Relaxed structures from a DFT study of the aqueous equilibrium [MoOF4(H2O)]⁻ + HF ⇌ [MoF5(OH)]⁻ + H2O

They can include metastable forms and fragments. Learned potentials proposed many of the starting structures.

A dissolved species (5 F, 1 H, 1 Mo and 1 O atoms, charge -1, doublet), relaxed in B3LYP-D4 in a continuum of water:
8
pbc="F F F"
Mo -0.068 0.25 0.086
F 0.445 0.254 -1.766
F 1.689 0.703 0.566
F -0.39 2.185 0.01
F -1.865 0.072 -0.425
F -0.578 0.237 1.937
O 0.232 -1.62 0.197
H 0.534 -2.082 -0.606

A dissolved species (5 F, 1 H, 1 Mo and 1 O atoms, charge -1, doublet), relaxed in B3LYP-D4 in a continuum of water:
8
pbc="F F F"
Mo -0.009 -0.193 0.181
F -0.005 0.523 1.97
F 1.917 -0.366 0.285
F -0.058 -1.932 0.955
F -1.942 -0.269 0.253
F -0.018 -1.151 -1.51
O 0.04 1.387 -0.691
H 0.076 2.001 -1.443
